Relaxed structures from a DFT study of interstitial Cr in GaAl7N8 (Cm)

They can include metastable forms and reference structures, such as a clean host or a free molecule. Learned potentials proposed many of the starting structures, and made any amorphous part.

A periodic cell (Al28CrGa4N32, charge +2, atomic moments summing to 1.7 μB), relaxed in r2SCAN:
65
Lattice="-5.0094 -6.2314 -5.3961 5.0094 -6.2314 5.3961 -5.0098 -6.2314 5.3975" pbc="T T T"
Al -4.911 -8.015 -2.629
N -4.497 -6.246 -1.907
N -4.345 -9.478 -1.795
Al -2.459 -9.391 -1.816
Al -2.536 -6.247 -1.845
Al -2.459 -3.1 -1.814
N -1.954 -12.479 0.027
N -7.007 -9.362 -0.031
Ga -5.06 -9.385 -0.002
N -1.907 -9.35 -0.025
N -1.995 -6.247 -0.047
Ga -0.039 -6.249 -0.021
N -1.908 -3.143 -0.024
Al -2.59 -10.838 0.849
N -4.416 -7.784 0.848
N -4.447 -10.958 0.921
Al -7.53 -10.923 0.88
N 0.559 -10.903 0.925
Al -2.521 -7.801 0.862
N 0.598 -7.832 0.902
Al -2.52 -4.693 0.863
N 0.598 -4.666 0.902
N 0.561 -1.593 0.922
Cr -0.804 -12.478 1.734
Al -5.014 -7.823 2.618
N -6.955 -14.04 2.677
Al -5.047 -14.028 2.694
N -1.875 -14.035 2.664
N -6.959 -10.915 2.677
Al -5.05 -10.929 2.694
N -1.877 -10.922 2.662
N -1.896 -7.821 2.656
Al -0.003 -7.769 2.675
N -1.897 -4.672 2.657
Al -0.003 -4.724 2.674
Al 0.096 -10.708 2.77
N -4.333 -6.247 3.389
N -4.416 -12.478 3.543
Al -2.442 -6.247 3.52
N -4.436 -15.598 3.564
Al -2.536 -15.605 3.562
Al -2.547 -12.48 3.632
N -4.438 -9.36 3.565
Al -2.537 -9.354 3.558
N 0.664 -9.246 3.603
N 0.586 -6.246 3.595
Al 2.49 -6.246 3.573
Ga -4.845 -6.248 5.13
Al -5.025 -15.578 5.375
N -1.924 -12.479 5.386
Al -0.032 -12.479 5.359
Al -5.025 -9.383 5.376
N -1.999 -9.364 5.361
Ga -0.053 -9.341 5.396
N -1.955 -6.248 5.36
Al -0.03 -6.248 5.382
N 0.594 -10.942 6.244
Al 2.417 -7.887 6.247
Al -2.524 -14.028 6.287
Al -2.525 -10.929 6.286
Al -2.518 -7.806 6.277
N 0.562 -7.769 6.317
Al -0.006 -10.903 8.014
N -1.891 -14.018 8.077
N -1.893 -10.938 8.076

A periodic cell (Al28CrGa4N32, charge +1, atomic moments summing to 0.8 μB), relaxed in r2SCAN:
65
Lattice="-5.0094 -6.2314 -5.3961 5.0094 -6.2314 5.3961 -5.0098 -6.2314 5.3975" pbc="T T T"
Al -4.991 -7.758 -2.714
Al -2.436 -9.315 -1.805
N -4.324 -9.245 -1.797
N -4.413 -6.224 -1.809
Al -2.511 -6.223 -1.832
Al -2.438 -3.134 -1.803
N -6.904 -12.456 0.006
N -1.88 -9.351 -0.013
N -6.971 -9.333 -0.013
Ga -5.021 -9.316 0.007
Al -4.995 -6.224 -0.005
N -1.971 -6.224 -0.041
N -1.88 -3.097 -0.011
Al -7.504 -10.9 0.894
N -4.385 -10.917 0.873
Al -2.491 -10.896 0.879
N 0.626 -10.873 0.909
Al -2.521 -7.829 0.866
N 0.598 -7.821 0.926
N -4.399 -7.745 0.929
Al -2.521 -4.62 0.868
N 0.599 -4.63 0.927
N 0.624 -1.579 0.909
Cr -0.812 -6.226 1.76
Al -4.993 -14.029 2.64
Al -4.992 -10.884 2.638
N -6.88 -14.002 2.68
N -1.874 -14.025 2.673
N -6.879 -10.908 2.68
N -1.874 -10.887 2.672
Al 0.019 -10.922 2.682
Al -5.008 -7.775 2.7
N -1.873 -7.81 2.706
N -1.871 -4.637 2.705
Al 0.104 -7.95 2.774
Al 0.104 -4.499 2.775
N -4.314 -12.456 3.421
Al -2.422 -12.455 3.547
N -4.413 -15.565 3.578
Al -2.512 -15.559 3.58
Al -2.513 -9.353 3.577
N 0.684 -9.435 3.601
N -4.416 -9.346 3.577
N -4.384 -6.224 3.556
Al -2.507 -6.224 3.637
N 0.564 -6.225 3.552
Al 2.498 -6.223 3.574
Ga -4.884 -12.457 5.159
Al -4.996 -15.584 5.388
N -1.912 -12.455 5.378
Ga -0.012 -9.365 5.406
Al -4.996 -9.33 5.387
N -1.962 -9.344 5.38
Al 0.003 -6.224 5.38
N 3.05 -6.225 5.372
Al -2.499 -14.008 6.293
Al -2.5 -10.901 6.292
N 0.61 -10.936 6.325
Al -2.496 -7.779 6.291
N 0.623 -7.762 6.27
Al 2.517 -7.784 6.276
N -1.908 -14.014 8.089
N -1.907 -10.897 8.087
Al 0.001 -10.904 8.096
Ga -0.005 -12.456 10.785

A periodic cell (Al28CrGa4N32, charge +1, atomic moments summing to 0.8 μB), relaxed in r2SCAN:
65
Lattice="-5.0094 -6.2314 -5.3961 5.0094 -6.2314 5.3961 -5.0098 -6.2314 5.3975" pbc="T T T"
Al -4.946 -7.828 -2.727
N -4.345 -9.365 -1.851
Al -7.499 -9.382 -1.823
Al -2.46 -9.345 -1.778
N -4.421 -6.245 -1.826
Al -2.503 -6.237 -1.84
Al -2.478 -3.133 -1.835
N -6.947 -9.357 -0.026
Ga -4.999 -9.352 -0.029
N -1.882 -9.341 0.013
Ga -0.008 -6.289 -0.006
Al -4.994 -6.234 -0.023
N -1.943 -6.227 -0.045
N -1.891 -3.136 -0.038
Al 0 -3.082 0.001
Al -7.503 -10.918 0.877
N -4.382 -10.942 0.877
Al -2.498 -10.91 0.882
N 0.62 -10.885 0.903
N -4.391 -7.757 0.896
Al -2.496 -7.774 0.862
N 0.644 -7.838 0.898
Al -2.488 -4.679 0.88
N 0.649 -4.638 0.941
N 0.64 -1.583 0.897
N -1.83 -14.125 2.627
Al -5.015 -10.92 2.622
N -1.832 -7.713 2.629
N -6.898 -14.034 2.682
Al -5 -14.048 2.673
N -6.899 -10.92 2.668
N -1.916 -10.91 2.699
Al 0.011 -10.913 2.678
Al -4.998 -7.784 2.677
Al 0.061 -7.775 2.67
N -1.879 -4.678 2.673
Al 0.019 -4.682 2.697
Al -2.374 -12.632 3.476
N -4.348 -12.507 3.493
N 0.624 -9.354 3.531
Al -2.409 -9.194 3.479
N -4.351 -6.248 3.549
N -4.385 -15.585 3.586
N -4.389 -9.33 3.55
Al 2.521 -6.254 3.611
Al -2.463 -6.213 3.578
N 0.627 -6.236 3.583
Cr -3.32 -10.922 4.477
Al -4.986 -15.591 5.385
N -1.917 -12.459 5.372
N -1.976 -9.372 5.368
Ga 0.007 -9.366 5.367
N 3.068 -6.253 5.402
Ga -5.001 -6.238 5.379
N -1.882 -6.241 5.375
Al 0.023 -6.244 5.375
Al -2.486 -14.034 6.282
N 0.615 -10.946 6.304
Al -2.491 -7.789 6.28
N 0.619 -7.784 6.289
Al 2.513 -7.829 6.256
Al -2.395 -10.912 6.473
N -1.887 -14.022 8.081
Al 0.064 -10.918 8.108
N -1.826 -10.919 8.186

A periodic cell (Al56CrGa8N64, charge +2, atomic moments summing to 1.7 μB), relaxed in r2SCAN:
129
Lattice="-10.0192 -6.2314 0.0014 10.0192 -6.2314 -0.0014 -0.0004 -6.2314 10.7936" pbc="T T T"
N -1.9 -9.347 0.004
Al 0.006 -9.347 -0.001
N -6.931 -6.241 0.008
N 3.088 -6.222 0.007
N -1.852 -3.116 0.005
Al -2.514 -10.887 0.906
N 0.612 -10.883 0.927
Al 2.507 -10.906 0.904
Al -7.507 -7.792 0.909
N -4.411 -7.759 0.926
Al -2.514 -7.806 0.906
N 0.612 -7.811 0.926
Al 2.507 -7.788 0.905
N 5.616 -7.756 0.918
Al 7.476 -7.736 0.863
N -4.403 -4.706 0.919
Al -2.542 -4.726 0.864
Al 2.512 -4.671 0.908
N 5.609 -4.703 0.924
N 0.563 -4.589 0.945
N 0.563 -1.642 0.944
Cr -0.784 -3.115 1.81
N -1.896 -10.905 2.698
Al 0.001 -10.867 2.701
N 3.128 -10.897 2.692
N -6.931 -7.776 2.707
Al -5.009 -7.785 2.705
N -1.896 -7.79 2.698
Al 0.002 -7.829 2.701
N 3.128 -7.798 2.692
Al 5.013 -7.789 2.699
N 8.164 -7.818 2.698
Al -5.006 -4.674 2.7
N 3.088 -4.688 2.706
Al 5.01 -4.677 2.703
N -1.856 -4.646 2.7
Al 0.149 -13.846 2.825
Al 0.148 -4.849 2.826
N 0.596 -3.116 3.527
Al -2.485 -12.453 3.604
Al 2.557 -12.424 3.618
Al -7.48 -9.347 3.602
N -4.425 -9.347 3.594
Al -2.517 -9.347 3.597
N 0.64 -9.348 3.561
Al 2.534 -9.348 3.6
N 5.595 -9.347 3.602
Al 2.557 -6.271 3.618
N -4.373 -6.225 3.556
Al -2.484 -6.242 3.604
N 5.646 -6.237 3.555
N 0.654 -12.356 3.656
Al 7.447 -9.347 3.69
N 0.654 -6.339 3.656
Ga -0.008 -15.579 5.42
Ga -4.993 -12.462 5.407
N -1.892 -12.466 5.397
N 3.08 -12.465 5.408
Al 0.01 -12.444 5.431
N -6.918 -9.347 5.395
Al -5.003 -9.347 5.399
N -1.949 -9.347 5.391
Ga 0.006 -9.347 5.392
N 3.114 -9.347 5.4
Al 5.01 -9.347 5.414
N 8.071 -9.347 5.427
Al 0.01 -6.25 5.431
Ga -4.993 -6.231 5.407
N -1.892 -6.228 5.397
N 3.079 -6.229 5.408
Al -2.495 -14.01 6.323
N 0.622 -13.986 6.315
Al 2.521 -14.023 6.308
Al -7.499 -10.902 6.31
N -4.387 -10.867 6.321
Al -2.498 -10.903 6.3
N 0.634 -10.933 6.31
Al 2.526 -10.903 6.302
N 5.639 -10.871 6.319
Al 7.524 -10.915 6.321
N -4.387 -7.826 6.321
Al -2.498 -7.792 6.301
N 0.634 -7.761 6.31
Al 2.526 -7.791 6.302
N 5.639 -7.822 6.319
N 0.622 -4.708 6.315
Al -4.987 -14.015 8.097
N -1.887 -14.016 8.106
Al 0.011 -14.02 8.102
N 3.12 -14.028 8.101
Al -10.008 -10.906 8.103
N -6.899 -10.898 8.102
Al -5 -10.902 8.099
N -1.885 -10.909 8.098
Al 0.009 -10.927 8.056
N 3.139 -10.916 8.089
Al 5.033 -10.91 8.096
N 8.132 -10.91 8.105
Al -5 -7.792 8.099
N -1.886 -7.785 8.098
Al 0.009 -7.767 8.056
N 3.139 -7.779 8.089
N 0.663 -9.347 8.851
Al 2.564 -9.347 8.936
Al -2.487 -15.579 8.996
N 0.592 -15.579 8.996
Al 2.495 -15.579 8.987
Al -7.489 -12.461 8.989
N -4.414 -12.458 9.001
Al -2.515 -12.466 8.981
N 0.63 -12.453 8.961
Al 2.53 -12.465 8.988
N 5.605 -12.468 9
Al 7.504 -12.46 8.98
N -4.368 -9.347 8.965
Al -2.481 -9.348 8.977
N 5.633 -9.347 8.96
N 0.63 -6.241 8.961
Al 0.155 -9.347 10.552
N 3.049 -15.579 10.789
Ga 4.994 -15.578 10.783
Al -5.021 -12.471 10.792
N -1.96 -12.483 10.785
Ga -0.019 -12.473 10.782
Al 4.998 -12.454 10.791
Ga 10 -12.453 10.781
N 8.059 -12.443 10.784
N 3.019 -9.347 10.774
Ga 5.001 -9.347 10.788

A periodic cell (Al56CrGa8N64, atomic moments summing to 3.1 μB), relaxed in r2SCAN:
129
Lattice="-10.0192 -6.2314 0.0014 10.0192 -6.2314 -0.0014 -0.0004 -6.2314 10.7936" pbc="T T T"
N -1.89 -9.351 0.009
N 3.059 -9.348 0
N -6.896 -6.237 0.012
Al -4.998 -6.234 0.012
N -1.951 -6.237 0.011
N 8.06 -6.235 0
Ga -5.007 -3.117 0.005
N -1.887 -3.12 0.005
Al 0.016 -3.114 0.011
N 3.059 -3.12 0.007
Ga 5.01 -3.123 0.004
Ga -0.009 -0.011 0.007
N 0.627 -7.788 0.842
Al -2.488 -10.904 0.912
N 0.624 -10.903 0.875
Al 2.511 -10.92 0.891
Al -7.501 -7.788 0.913
N -4.396 -7.762 0.927
Al -2.511 -7.801 0.901
Al 2.519 -7.772 0.885
N 5.655 -7.757 0.902
Al 7.537 -7.796 0.902
N -4.365 -4.707 0.914
Al -2.48 -4.673 0.909
Al 2.517 -4.679 0.906
N 5.639 -4.707 0.925
N 0.623 -4.639 0.928
N 0.624 -1.595 0.93
Al -0.028 -7.795 2.57
N 3.201 -7.747 2.647
N 3.194 -10.981 2.655
Al -4.998 -10.904 2.697
N -1.873 -10.897 2.709
Al 0.036 -10.91 2.65
Al -10.006 -7.796 2.701
N -6.905 -7.79 2.706
Al -5.009 -7.791 2.706
N -1.907 -7.808 2.694
Al 5.072 -7.769 2.678
N 8.13 -7.798 2.703
Al -4.949 -4.706 2.689
N -1.883 -4.681 2.71
Al 0.022 -4.674 2.706
N 3.127 -4.666 2.694
N 0.823 -9.358 3.168
Al 2.685 -9.39 3.429
Al -2.465 -12.46 3.599
N 0.592 -12.464 3.599
Al 2.501 -12.469 3.59
Al -2.537 -9.359 3.593
N 5.605 -9.351 3.588
Al 7.515 -9.353 3.593
Al -7.486 -9.345 3.605
N -4.432 -9.349 3.593
N -4.361 -6.249 3.573
Al -2.472 -6.246 3.607
N 0.621 -6.238 3.599
Al 2.554 -6.22 3.58
N 5.668 -6.22 3.556
N 0.634 -3.116 3.56
Cr 1.047 -8.189 4.715
Ga -0.006 -15.557 5.39
Ga -4.993 -12.462 5.383
N -1.922 -12.48 5.414
Al -0.011 -12.515 5.403
N 3.036 -12.436 5.392
Ga 4.989 -12.45 5.396
N 8.057 -9.351 5.393
N -6.901 -9.327 5.403
Al -4.989 -9.349 5.411
N 3.076 -9.294 5.368
Al 5.003 -9.337 5.39
N -1.92 -6.229 5.42
N 3.106 -6.184 5.387
N -2.212 -9.426 5.454
Al -0.032 -6.13 5.468
Ga -0.338 -9.628 5.561
Al -2.511 -14.037 6.312
N 0.617 -14.002 6.324
Al 2.51 -14.01 6.302
Al -7.502 -10.876 6.308
Al 2.463 -10.867 6.287
N 5.608 -10.858 6.316
Al 7.498 -10.899 6.311
N -4.426 -7.801 6.332
Al -2.541 -7.781 6.326
N 5.613 -7.825 6.332
N 0.622 -4.628 6.331
N 0.576 -11.069 6.406
Al -2.611 -10.986 6.366
N -4.464 -10.898 6.36
Al 2.644 -7.68 6.431
N 0.775 -7.463 6.518
Al -4.962 -14.026 8.138
N -1.901 -14.021 8.104
Al 0.005 -14.018 8.1
N 3.103 -14.017 8.099
Al 4.998 -14.017 8.107
Al -10.003 -10.903 8.111
N -6.926 -10.901 8.116
Al -5.036 -10.909 8.132
N -1.915 -10.92 8.122
N 3.102 -10.883 8.081
Al 5.003 -10.898 8.095
N 8.129 -10.915 8.095
N -1.894 -7.791 8.103
Al 0.017 -7.754 8.141
Al -0.015 -10.931 8.153
N 3.18 -7.787 8.186
Al -2.471 -15.592 9.003
N 0.592 -15.571 8.99
Al 2.49 -15.57 8.994
Al -7.506 -12.455 9.025
N -4.403 -12.459 9.014
Al -2.512 -12.472 9.014
N 0.63 -12.47 8.968
Al 2.522 -12.45 8.986
N 5.602 -12.456 8.987
Al 7.507 -12.463 8.992
N 5.657 -9.362 8.969
N -4.39 -9.345 8.96
Al -2.495 -9.347 9.003
N 0.594 -9.348 9.003
Al 2.501 -9.347 9.005
N 0.625 -6.21 9.006
Al 0.021 -15.585 10.784
N 3.124 -12.45 10.78
Al 5.029 -12.459 10.79
Ga -0.002 -12.444 10.777

A periodic cell (Al56CrGa8N64, charge +1, atomic moments summing to 0.8 μB), relaxed in r2SCAN:
129
Lattice="-10.0192 -6.2314 0.0014 10.0192 -6.2314 -0.0014 -0.0004 -6.2314 10.7936" pbc="T T T"
N -1.902 -9.347 0.01
Al 0.005 -9.347 0.004
N 3.058 -9.347 0.001
N -6.919 -6.239 0.009
Al -5.01 -6.235 0
N 3.1 -6.225 0.008
Al 5.009 -6.227 -0.002
Ga 5.001 -3.115 0
Al -2.507 -10.893 0.912
N 0.622 -10.872 0.931
Al 2.518 -10.906 0.91
Al -7.518 -7.785 0.91
N -4.405 -7.758 0.928
Al -2.507 -7.802 0.912
N 0.622 -7.822 0.93
Al 2.518 -7.788 0.91
N 5.626 -7.754 0.921
Al 7.497 -7.744 0.878
N -4.393 -4.708 0.922
Al -2.522 -4.72 0.879
Al 2.501 -4.679 0.909
N 5.614 -4.704 0.926
N 0.577 -4.625 0.938
N 0.577 -1.606 0.937
Cr -0.832 -3.116 1.804
N -1.894 -10.895 2.706
Al 0.005 -10.866 2.704
N 3.137 -10.9 2.699
N -6.929 -7.781 2.708
Al -5.014 -7.789 2.705
N -1.894 -7.8 2.706
Al 0.005 -7.828 2.704
N 3.137 -7.795 2.699
Al 5.029 -7.788 2.702
N 8.139 -7.759 2.721
Al -4.99 -4.674 2.703
N -1.881 -4.704 2.722
N 3.09 -4.683 2.707
Al 5.005 -4.673 2.704
Al 0.108 -13.85 2.804
Al 0.108 -4.846 2.805
N 0.585 -3.116 3.544
Al -2.494 -12.445 3.609
Al 2.55 -12.431 3.613
Al -7.506 -9.348 3.602
N -4.428 -9.347 3.601
Al -2.521 -9.347 3.602
N 0.645 -9.348 3.568
Al 2.54 -9.348 3.599
N 5.616 -9.347 3.601
Al 2.55 -6.264 3.613
N -4.385 -6.236 3.566
Al -2.493 -6.249 3.609
N 5.634 -6.226 3.565
N 0.65 -12.364 3.656
Al 7.493 -9.347 3.65
N 0.65 -6.33 3.656
Ga -0.006 -15.579 5.42
Ga -4.999 -12.461 5.411
N -1.894 -12.456 5.405
N 3.073 -12.463 5.407
Al 0.01 -12.443 5.432
N -6.925 -9.347 5.397
Al -5.011 -9.347 5.403
N -1.949 -9.347 5.396
Ga 0.006 -9.347 5.397
N 3.12 -9.348 5.401
Al 5.023 -9.347 5.405
N 8.071 -9.347 5.418
Al 0.01 -6.252 5.432
Ga -4.999 -6.232 5.411
N -1.894 -6.239 5.405
N 3.073 -6.232 5.407
Al -2.492 -14.011 6.314
N 0.619 -13.983 6.323
Al 2.515 -14.021 6.308
Al -7.505 -10.905 6.31
N -4.393 -10.867 6.326
Al -2.502 -10.901 6.306
N 0.633 -10.931 6.319
Al 2.525 -10.901 6.306
N 5.64 -10.871 6.32
Al 7.527 -10.915 6.312
N -4.393 -7.826 6.326
Al -2.502 -7.793 6.306
N 0.633 -7.763 6.32
Al 2.525 -7.794 6.306
N 5.64 -7.822 6.32
N 0.619 -4.711 6.323
Al 0.005 -17.135 8.105
Al -4.99 -14.018 8.097
N -1.893 -14.017 8.103
Al 0.005 -14.022 8.105
N 3.113 -14.026 8.101
N -6.907 -10.901 8.103
Al -5.008 -10.902 8.103
N -1.887 -10.909 8.097
Al 0.009 -10.924 8.07
N 3.135 -10.91 8.095
Al 5.029 -10.907 8.096
N 8.126 -10.909 8.102
Al -5.007 -7.792 8.103
N -1.888 -7.786 8.097
Al 0.009 -7.771 8.07
N 3.135 -7.786 8.095
N 0.65 -9.348 8.886
Al -2.484 -15.579 9.001
N 0.596 -15.579 9
Al 2.501 -15.579 8.994
Al -7.489 -12.464 8.995
N -4.413 -12.46 8.997
Al -2.512 -12.464 8.986
N 0.632 -12.459 8.958
Al 2.53 -12.463 8.993
N 5.606 -12.465 8.996
Al 7.508 -12.462 8.985
N -4.379 -9.347 8.958
Al -2.491 -9.347 8.982
Al 2.55 -9.348 8.956
N 5.635 -9.347 8.962
N 0.632 -6.235 8.958
Al 0.117 -9.347 10.601
Ga -0.01 -18.678 10.787
N -1.955 -12.484 10.785
Ga -0.01 -12.479 10.787
N 8.064 -12.442 10.784
Ga -5.01 -9.347 10.789
N -1.883 -9.348 10.764
N 3.026 -9.348 10.788

A periodic cell (Al56CrGa8N64, charge +3, atomic moments summing to 2.6 μB), relaxed in r2SCAN:
129
Lattice="-10.0192 -6.2314 0.0014 10.0192 -6.2314 -0.0014 -0.0004 -6.2314 10.7936" pbc="T T T"
N -6.939 -6.239 0.002
N 3.08 -6.224 0.001
N -1.822 -3.116 0.053
Al 7.438 -7.707 0.845
Al -2.582 -4.756 0.846
Al -2.522 -10.882 0.897
N 0.606 -10.884 0.922
Al 2.502 -10.905 0.9
Al -7.492 -7.786 0.903
N -4.422 -7.76 0.918
Al -2.523 -7.813 0.897
N 0.606 -7.811 0.921
Al 2.502 -7.79 0.9
N 5.6 -7.755 0.911
N -4.42 -4.708 0.911
Al 2.527 -4.678 0.902
N 5.598 -4.703 0.916
N 0.552 -4.581 0.955
N 0.552 -1.651 0.955
Cr -0.8 -3.116 1.786
N -1.899 -10.908 2.689
Al -0.002 -10.855 2.694
N 3.124 -10.894 2.686
Al 5.001 -10.902 2.692
N -6.945 -7.77 2.704
Al -5.011 -7.783 2.699
N -1.899 -7.787 2.689
Al -0.002 -7.84 2.694
N 3.124 -7.801 2.686
Al 5.001 -7.793 2.693
N 8.197 -7.842 2.661
N 3.074 -4.693 2.703
Al 5.009 -4.68 2.697
N -1.822 -4.621 2.663
Al 0.193 -13.811 2.819
Al 0.194 -4.883 2.819
N -4.369 -6.217 3.544
N 5.65 -6.246 3.543
N 0.566 -3.116 3.478
Al -2.486 -12.443 3.602
Al 2.563 -12.411 3.619
Al -7.47 -9.347 3.593
N -4.433 -9.347 3.588
Al -2.523 -9.348 3.593
N 0.636 -9.348 3.558
Al 2.527 -9.348 3.595
N 5.597 -9.347 3.592
Al -2.485 -6.252 3.602
Al 2.563 -6.284 3.62
N 0.659 -12.335 3.662
Al 7.439 -9.347 3.686
N 0.659 -6.36 3.661
Ga -0.012 -15.579 5.421
Ga -4.989 -12.464 5.403
N -1.888 -12.469 5.385
N 3.085 -12.463 5.401
Al 0.013 -12.438 5.433
N -6.926 -9.347 5.384
Al -5.006 -9.347 5.396
N -1.947 -9.348 5.385
Ga 0.008 -9.347 5.388
N 3.113 -9.347 5.391
Al 5.007 -9.347 5.409
N 8.073 -9.347 5.409
Al 0.013 -6.256 5.433
Ga -4.989 -6.23 5.403
N -1.888 -6.226 5.386
N 3.085 -6.232 5.401
Al -2.496 -14.011 6.313
N 0.624 -13.988 6.303
Al 2.526 -14.02 6.301
Al -7.494 -10.906 6.303
N -4.386 -10.868 6.316
Al -2.499 -10.901 6.295
N 0.635 -10.931 6.308
Al 2.528 -10.903 6.295
N 5.642 -10.87 6.309
Al 7.523 -10.915 6.311
N -4.386 -7.826 6.316
Al -2.499 -7.794 6.295
N 0.635 -7.763 6.308
Al 2.528 -7.792 6.295
N 5.641 -7.824 6.309
N 0.624 -4.707 6.303
Al 0.012 -10.929 8.049
Al 0.012 -7.765 8.049
Al -4.989 -14.015 8.086
N -1.889 -14.017 8.092
Al 0.008 -14.023 8.095
N 3.117 -14.03 8.095
Al -10.011 -10.903 8.096
N -6.902 -10.896 8.096
Al -5.003 -10.901 8.094
N -1.882 -10.908 8.1
N 3.138 -10.918 8.081
Al 5.03 -10.911 8.084
N 8.13 -10.909 8.091
Al -5.002 -7.793 8.094
N -1.882 -7.787 8.1
N 3.139 -7.778 8.081
N 0.667 -9.348 8.838
Al 2.574 -9.348 8.917
Al -2.488 -15.579 8.986
N 0.591 -15.579 8.989
Al 2.492 -15.579 8.98
Al -7.489 -12.461 8.98
N -4.416 -12.458 8.992
Al -2.519 -12.472 8.967
N 0.629 -12.453 8.958
Al 2.531 -12.466 8.979
N 5.604 -12.468 8.991
Al 7.5 -12.454 8.965
N -4.359 -9.347 8.969
Al -2.478 -9.347 8.964
N 5.63 -9.348 8.95
N 0.629 -6.242 8.958
Al 0.228 -9.348 10.546
N -1.908 -15.579 10.79
Al -0.002 -15.578 10.782
N 3.04 -15.579 10.784
Ga 4.975 -15.578 10.775
Al -5.031 -12.475 10.777
N -1.968 -12.487 10.774
Ga -0.03 -12.489 10.77
Al 4.988 -12.451 10.775
N 8.052 -12.44 10.773
Ga 9.989 -12.437 10.768
N 2.996 -9.348 10.769
Ga 4.996 -9.347 10.774

A periodic cell (Al28CrGa4N32, atomic moments summing to 3.3 μB), relaxed in r2SCAN:
65
Lattice="-5.0094 -6.2314 -5.3961 5.0094 -6.2314 5.3961 -5.0098 -6.2314 5.3975" pbc="T T T"
Al -5.042 -7.809 -2.69
N -4.312 -9.351 -1.911
Al -2.433 -9.338 -1.829
N -4.464 -6.24 -1.783
Al -2.56 -6.218 -1.796
Cr -6.111 -10.383 -0.569
N -6.95 -12.433 0.012
N -1.899 -9.309 0
N -1.947 -6.17 -0.034
N -1.931 -3.093 -0.016
Al -0.031 -3.1 -0.029
Ga -4.63 -9 0.121
N -4.353 -10.947 0.897
Al -2.464 -10.888 0.893
Al -2.342 -7.714 0.936
N 0.496 -7.732 0.942
Al -2.534 -4.647 0.877
N 0.602 -4.619 0.86
N 0.563 -1.588 0.907
Al -7.772 -10.957 1.022
N 0.405 -10.947 0.99
N -4.194 -7.491 1.065
Al -5.049 -10.881 2.644
Al 0.047 -4.667 2.623
N -6.968 -13.969 2.672
Al -5.098 -13.964 2.651
N -1.948 -14.004 2.671
N -6.964 -10.9 2.704
N -1.966 -10.884 2.728
Al -0.023 -7.78 2.718
Al -5.027 -7.74 2.715
N -1.928 -4.638 2.685
Al -0.095 -10.909 2.757
N -1.895 -7.776 2.757
N -4.61 -15.543 3.481
Al -2.751 -15.497 3.47
N -4.423 -12.444 3.518
N 0.598 -9.345 3.548
Al -2.535 -12.454 3.583
N -4.462 -9.322 3.566
Al -2.562 -9.327 3.591
Al 2.493 -9.333 3.581
N -4.431 -6.183 3.586
Al -2.547 -6.224 3.586
N 0.579 -6.228 3.573
Al 2.469 -6.232 3.555
Ga -5.037 -12.418 5.344
Al -4.867 -15.571 5.388
N -2.703 -15.617 5.355
N -1.927 -12.475 5.389
Al -0.016 -12.417 5.409
N -1.994 -9.333 5.388
Ga -0.048 -9.325 5.377
Al 0.057 -6.265 5.396
Ga 4.922 -6.256 5.391
N 2.995 -6.236 5.355
Al -2.591 -14.023 6.276
Al -2.528 -10.904 6.273
N 0.582 -10.885 6.295
Al -2.559 -7.777 6.289
N 0.59 -7.766 6.302
Al 2.476 -7.778 6.274
N -1.919 -14.015 8.057
N -1.938 -10.928 8.059
Al -0.065 -10.906 8.054
